Relaxed structures: BiGa0.75Sc0.25O3/KNb0.5Sb0.5O3 on SrTiO3(001)

Each layer is strained to the substrate's lattice, and an alloy is one ordered cell. In a superlattice, the layers' middles were held while the interfaces relaxed.

Bulk BiGa0.75Sc0.25O3, strained in its (001) plane, started from a⁻a⁻c⁺ tilts (BiGa0.75Sc0.25O3), relaxed in r2SCAN:
{"group": "P-1", "cell": {"a": 5.524, "b": 5.524, "c": 7.844, "alpha": 90.05, "beta": 90.17, "gamma": 90.0}, "sites": [["Bi", "2i", 0.0364, 0.5114, 0.7575], ["Bi", "2i", 0.4553, 0.0031, 0.2502], ["Ga", "1a", 0, 0, 0], ["Ga", "1b", 0, 0, 0.5], ["Ga", "1e", 0.5, 0.5, 0], ["O", "2i", 0.0261, 0.9058, 0.2454], ["O", "2i", 0.1947, 0.2907, 0.4504], ["O", "2i", 0.2039, 0.2997, 0.045], ["O", "2i", 0.291, 0.7968, 0.9515], ["O", "2i", 0.2959, 0.814, 0.5403], ["O", "2i", 0.4816, 0.4104, 0.7593], ["Sc", "1h", 0.5, 0.5, 0.5]]}

Bulk BiGa0.75Sc0.25O3, strained in its (001) plane, started from a⁻a⁻c⁻ tilts (BiGa0.75Sc0.25O3), relaxed in r2SCAN:
{"group": "P-1", "cell": {"a": 5.524, "b": 5.524, "c": 7.845, "alpha": 90.05, "beta": 90.17, "gamma": 90.0}, "sites": [["Bi", "2i", 0.0364, 0.5114, 0.7574], ["Bi", "2i", 0.4552, 0.0031, 0.2501], ["Ga", "1a", 0, 0, 0], ["Ga", "1b", 0, 0, 0.5], ["Ga", "1e", 0.5, 0.5, 0], ["O", "2i", 0.0261, 0.9058, 0.2454], ["O", "2i", 0.1946, 0.2908, 0.4504], ["O", "2i", 0.2039, 0.2996, 0.0451], ["O", "2i", 0.291, 0.7968, 0.9516], ["O", "2i", 0.2959, 0.8141, 0.5403], ["O", "2i", 0.4816, 0.4104, 0.7593], ["Sc", "1h", 0.5, 0.5, 0.5]]}

A superlattice of the two layers (11 Bi, 8 Ga, 13 K, 6 Nb, 72 O, 7 Sb and 3 Sc atoms), relaxed in r2SCAN:
120
Lattice="5.524 0 0 0 5.524 0 0.0119 -0.0641 47.6128" pbc="T T T"
O 1.494 1.292 0.027
O 4.086 4.217 0.111
O 4.2 1.426 0.237
Bi 2.522 5.381 1.653
O 2.604 2.934 1.898
O 0.32 0.088 1.97
Bi 5.352 2.362 2.156
O 3.993 1.161 3.518
O 4.528 3.833 3.809
Ga 5.481 5.486 3.943
Sc 2.743 2.801 3.953
O 1.026 1.639 4.141
O 1.602 4.468 4.312
Bi 5.476 3.033 5.856
O 5.006 5.365 5.943
Bi 2.661 0.194 5.978
O 3.234 2.651 5.973
O 1.129 1.585 7.464
O 1.662 4.376 7.491
Ga 2.768 2.739 7.844
Ga 0.006 5.501 7.844
O 3.875 1.102 8.198
O 4.408 3.892 8.225
O 2.275 2.835 9.733
Bi 2.833 5.294 9.747
O 0.528 0.115 9.769
Bi 5.515 2.486 9.807
O 3.927 1.041 11.377
O 4.506 3.856 11.451
Sc 2.771 2.727 11.766
Ga 0.009 5.489 11.766
O 1.037 1.598 12.082
O 1.616 4.413 12.156
Bi 0.028 2.968 13.726
Bi 2.71 0.16 13.786
O 3.268 2.619 13.8
O 5.015 5.339 13.764
O 1.098 1.593 15.321
O 1.649 4.353 15.334
Ga 2.802 2.72 15.673
Ga 5.52 5.471 15.657
O 3.84 1.051 15.984
O 4.351 3.92 16.066
O 0.504 0.132 17.546
O 2.343 2.757 17.546
Bi 2.88 5.254 17.528
Bi 0.133 2.393 17.653
O 3.98 1.004 19.183
O 4.461 3.844 19.471
Sc 2.85 2.638 19.58
Ga 0.026 5.47 19.578
O 1.023 1.581 19.696
O 1.465 4.215 19.809
Bi 0.318 3.03 21.276
K 2.815 -0.015 21.577
O 5.462 5.387 21.646
O 2.681 2.678 21.672
Nb 5.509 -0.024 23.61
O 1.405 1.294 23.625
O 4.163 1.351 23.631
Sb 2.77 2.71 23.643
O 1.334 4.036 23.573
O 4.112 4.107 23.645
O 2.75 2.702 25.619
K 5.526 2.712 25.617
O 0.012 5.46 25.625
K 2.76 5.462 25.622
O 1.385 1.32 27.617
O 4.147 1.318 27.607
Nb 2.766 2.7 27.618
O 1.387 4.083 27.618
O 4.149 4.081 27.612
Sb 5.529 5.463 27.605
K 0.01 2.699 29.6
O 2.774 2.698 29.603
O 0.008 5.462 29.598
K 2.772 5.461 29.6
O 1.397 1.319 31.588
O 4.156 1.317 31.587
Sb 2.777 2.698 31.588
O 1.398 4.079 31.588
O 4.158 4.077 31.587
Nb 0.015 5.46 31.588
K 0.014 2.698 33.591
O 2.776 2.698 33.59
O 0.015 5.46 33.592
K 2.777 5.46 33.591
O 1.393 1.317 35.594
O 4.158 1.315 35.594
Nb 2.776 2.698 35.594
O 1.395 4.081 35.594
O 4.159 4.079 35.594
Sb 0.014 5.46 35.594
K 0.015 2.697 37.597
O 2.777 2.698 37.598
O 0.013 5.46 37.596
K 2.775 5.459 37.597
O 1.396 1.319 39.588
O 4.154 1.319 39.596
Sb 2.775 2.698 39.577
O 1.396 4.077 39.583
O 4.154 4.077 39.592
Nb 0.015 5.459 39.598
K 0.015 2.699 41.579
O 2.761 2.706 41.568
O 0.026 5.453 41.587
K 2.774 5.46 41.578
O 4.152 1.321 43.528
Nb 2.781 2.695 43.532
O 1.394 1.323 43.573
O 1.394 4.075 43.598
O 4.152 4.077 43.552
Sb 5.534 5.462 43.598
O 5.473 -0.026 45.546
K 2.761 5.453 45.55
K 0.03 2.702 45.609
O 2.838 2.667 45.571
Ga 5.504 5.429 47.43
Sb 2.78 2.698 47.508
O 1.428 4.13 47.579
